Relaxed structures: P42/mnm MoO2(101) on Cmcm TaB(111)

3 cells of MoO2(101) on 4 of TaB(111), with [10-1] along [11-2]; the film is strained by +0.4% and −1.9% in the plane and +0.9% along its normal. The learned potential PET-MAD placed the film on the substrate, for up to three pairs of terminations. DFT then relaxed up to 6 Å on each side of the interface, with the rest of the substrate held and the rest of the film rigid, and the same atoms of each slab alone.

The interface (48 B, 30 Mo, 60 O and 48 Ta atoms), relaxed in r2SCAN+rVV10:
186
Lattice="3.3637 4.4779 0 -11.4433 8.9559 0 0 0 38.4" pbc="T T F"
B -3.312 3.885 7.202
B 1.231 3.885 7.202
B -9.034 8.363 7.202
B -4.491 8.363 7.202
Ta -5.591 4.509 7.343
Ta -1.048 4.509 7.343
Ta -11.312 8.987 7.343
Ta -6.77 8.987 7.343
Ta -2.131 1.805 7.788
B 0.141 2.53 7.776
Ta -7.853 6.283 7.788
Ta -3.31 6.283 7.788
B -5.58 7.008 7.776
B -1.038 7.008 7.776
Ta -9.032 10.761 7.788
B -6.759 11.486 7.776
B -0.965 3.244 9.308
B -6.687 7.722 9.308
B -2.144 7.722 9.308
B -7.866 12.2 9.308
Ta -3.237 3.955 9.52
Ta 1.306 3.955 9.52
Ta -8.958 8.433 9.52
Ta -4.416 8.433 9.52
Ta 0.211 1.232 9.929
Ta -5.511 5.71 9.929
Ta -0.968 5.71 9.929
Ta -6.69 10.188 9.929
B -2.062 1.944 10.126
B -7.784 6.422 10.126
B -3.241 6.422 10.126
B -8.963 10.9 10.126
B -3.162 2.656 11.503
B 1.38 2.656 11.503
B -8.884 7.134 11.503
B -4.341 7.134 11.503
Ta -0.891 3.373 11.686
Ta -6.613 7.851 11.686
Ta -2.07 7.851 11.686
Ta -7.792 12.329 11.686
Ta -3.164 5.127 12.138
Ta 1.379 5.127 12.138
Ta -8.886 9.605 12.138
Ta -4.343 9.605 12.138
B 0.286 1.364 12.325
B -5.435 5.842 12.325
B -0.893 5.842 12.325
B -6.614 10.32 12.325
B -0.806 2.087 13.688
B -6.528 6.565 13.688
B -1.985 6.565 13.688
B -7.707 11.043 13.688
Ta -3.077 2.802 13.875
Ta 1.465 2.802 13.875
Ta -8.799 7.28 13.875
Ta -4.256 7.28 13.875
Ta -5.35 4.551 14.329
Ta -0.803 4.556 14.346
Ta -11.074 9.032 14.325
Ta -6.529 9.031 14.309
B -3.072 5.268 14.526
B 1.465 5.273 14.532
B -4.257 9.745 14.509
B -8.801 9.76 14.5
B -4.158 5.981 15.896
B 0.378 5.986 15.906
B -9.891 10.474 15.897
B -5.351 10.465 15.859
Ta -6.435 6.711 16.041
Ta -7.629 11.178 16.049
Ta -0.73 2.213 16.11
Ta -1.893 6.693 16.106
Ta -4.176 8.443 16.524
Ta -8.714 8.459 16.488
Ta -2.987 3.978 16.554
Ta 1.572 3.982 16.575
B -5.255 4.709 16.687
B -0.704 4.7 16.743
B -10.965 9.193 16.692
B -6.43 9.183 16.666
B -6.391 5.464 17.946
B -7.49 9.865 18.035
B -0.592 0.902 18.182
B -1.86 5.439 18.172
Ta -5.276 10.601 18.202
Ta -4.149 6.145 18.329
Ta 0.442 6.144 18.384
Ta -9.786 10.568 18.381
Ta -0.64 3.421 18.74
Ta -6.317 7.882 18.677
Ta -1.865 7.904 18.68
B -8.496 8.453 18.727
Ta -7.463 12.331 18.683
B 1.714 3.979 18.92
B -3.052 4.194 18.891
B -3.972 8.848 18.947
O -5.202 6.786 20.121
O -3.244 8.647 20.245
O -9.387 9.931 20.346
O 0.377 5.923 20.444
O -1.281 3.761 20.575
O -7.298 11.902 20.584
Mo -1.543 5.708 20.66
Mo -4.69 4.902 20.83
Mo -8.754 7.912 20.777
Mo -9.236 11.785 20.84
Mo -1.218 1.835 20.905
Mo -5.242 8.851 20.859
O -1.158 7.599 21.641
O -7.084 8.808 21.613
O -4.854 10.647 21.621
O 2.666 4.67 21.742
O -3.196 5.779 21.709
O 0.55 2.715 21.77
O -1.921 2.564 22.706
O -0.687 5.189 22.729
O -5.716 5.572 22.653
O -4.478 8.144 22.729
O -9.537 8.562 22.733
O -8.333 11.145 22.788
Mo -0.22 3.424 23.481
Mo -4.025 6.395 23.481
Mo -0.388 7.064 23.469
Mo -7.837 9.396 23.46
Mo -4.147 10.074 23.46
Mo -7.97 13.043 23.494
O -3.655 4.511 24.033
O -7.437 7.506 24.024
O -6.03 9.973 24.036
O 0.157 1.533 24.065
O 1.581 3.991 24.064
O -2.232 6.974 24.063
O -1.283 3.668 25.12
O 0.145 6.113 25.129
O -5.093 6.644 25.117
O -3.655 9.098 25.123
O -8.9 9.623 25.119
O -7.473 12.081 25.149
Mo -3.095 3.54 25.692
Mo 0.493 4.285 25.692
Mo -6.909 6.526 25.692
Mo -3.321 7.27 25.692
Mo -10.724 9.511 25.692
Mo -7.136 10.255 25.692
O 0.964 2.479 26.427
O -2.85 5.465 26.427
O -6.665 8.45 26.427
O 2.238 5.044 26.461
O -1.576 8.029 26.461
O -5.391 11.014 26.461
O -2.326 2.978 27.489
O -0.259 4.904 27.463
O -6.141 5.963 27.489
O -4.074 7.889 27.463
O -9.955 8.948 27.489
O -7.888 10.874 27.463
Mo -2.044 4.867 28.245
Mo -5.858 7.852 28.245
Mo -9.673 10.837 28.245
Mo 1.444 5.696 28.25
Mo -2.371 8.681 28.25
Mo -6.185 11.666 28.25
O -0.093 1.78 28.813
O 1.817 3.827 28.809
O -3.908 4.765 28.813
O -1.998 6.812 28.809
O -7.722 7.751 28.813
O -5.812 9.798 28.809
O -1.472 3.946 29.957
O 0.41 6.022 29.968
O -5.286 6.931 29.957
O -3.405 9.007 29.968
O -9.1 9.917 29.957
O -7.219 11.993 29.968
Mo -1.063 1.996 30.439
Mo -4.877 4.981 30.439
Mo -1.532 5.924 30.426
Mo -8.692 7.967 30.439
Mo -5.347 8.91 30.426
Mo -9.161 11.895 30.426
O 0.626 2.677 31.215
O 2.49 4.778 31.162
O -3.189 5.662 31.215
O -1.325 7.763 31.162
O -7.003 8.648 31.215
O -5.139 10.748 31.162

The strained slab of P42/mnm MoO2(101) alone (30 Mo and 60 O atoms), relaxed in r2SCAN+rVV10:
90
Lattice="3.3637 4.4779 0 -11.4433 8.9559 0 0 0 24" pbc="T T F"
O -1.394 3.857 6.647
O 0.397 6.017 6.629
O -5.208 6.843 6.647
O -3.417 9.002 6.629
O -9.022 9.828 6.647
O -7.231 11.987 6.63
Mo -1.262 2.024 7.181
Mo -5.076 5.009 7.181
Mo -1.365 5.626 7.193
Mo -8.891 7.994 7.181
Mo -5.179 8.611 7.193
Mo -8.993 11.596 7.193
O 2.695 4.814 7.844
O -1.12 7.8 7.845
O -4.934 10.784 7.844
O 0.681 2.838 7.873
O -3.134 5.824 7.873
O -6.949 8.809 7.873
O -1.902 2.682 8.906
O -0.589 5.216 8.929
O -5.716 5.667 8.906
O -4.403 8.201 8.929
O -9.531 8.652 8.906
O -8.218 11.187 8.93
Mo -0.146 3.412 9.696
Mo -3.961 6.397 9.696
Mo -0.362 7.146 9.692
Mo -7.775 9.382 9.696
Mo -4.177 10.132 9.692
Mo -7.991 13.117 9.692
O 0.205 1.588 10.253
O 1.627 4.044 10.264
O -3.609 4.574 10.254
O -2.188 7.029 10.264
O -7.424 7.559 10.253
O -6.002 10.015 10.264
O -1.248 3.698 11.316
O 0.179 6.153 11.325
O -5.063 6.683 11.316
O -3.636 9.138 11.325
O -8.877 9.669 11.316
O -7.45 12.123 11.325
Mo -3.066 3.579 11.901
Mo 0.523 4.323 11.901
Mo -6.88 6.564 11.901
Mo -3.292 7.308 11.901
Mo -10.695 9.549 11.901
Mo -7.106 10.294 11.901
O 0.994 2.518 12.636
O -2.821 5.503 12.636
O -6.635 8.488 12.636
O 2.268 5.082 12.669
O -1.547 8.067 12.669
O -5.361 11.053 12.669
O -2.297 3.016 13.698
O -0.23 4.942 13.671
O -6.112 6.001 13.698
O -4.045 7.927 13.671
O -9.926 8.987 13.698
O -7.859 10.913 13.671
Mo -2.015 4.905 14.453
Mo 1.473 5.734 14.459
Mo -5.829 7.89 14.453
Mo -2.341 8.719 14.459
Mo -9.644 10.876 14.453
Mo -6.156 11.705 14.459
O -0.064 1.818 15.021
O 1.846 3.866 15.018
O -3.878 4.804 15.021
O -1.969 6.851 15.018
O -7.693 7.789 15.021
O -5.783 9.836 15.018
O -1.442 3.984 16.166
O 0.439 6.06 16.176
O -5.257 6.97 16.166
O -3.376 9.046 16.176
O -9.071 9.955 16.166
O -7.19 12.031 16.176
Mo -1.034 2.035 16.647
Mo -4.848 5.02 16.647
Mo -1.503 5.963 16.634
Mo -8.662 8.005 16.647
Mo -5.317 8.948 16.634
Mo -9.132 11.933 16.634
O 0.655 2.715 17.423
O 2.519 4.816 17.37
O -3.159 5.701 17.423
O -1.295 7.801 17.37
O -6.974 8.686 17.423
O -5.11 10.787 17.37
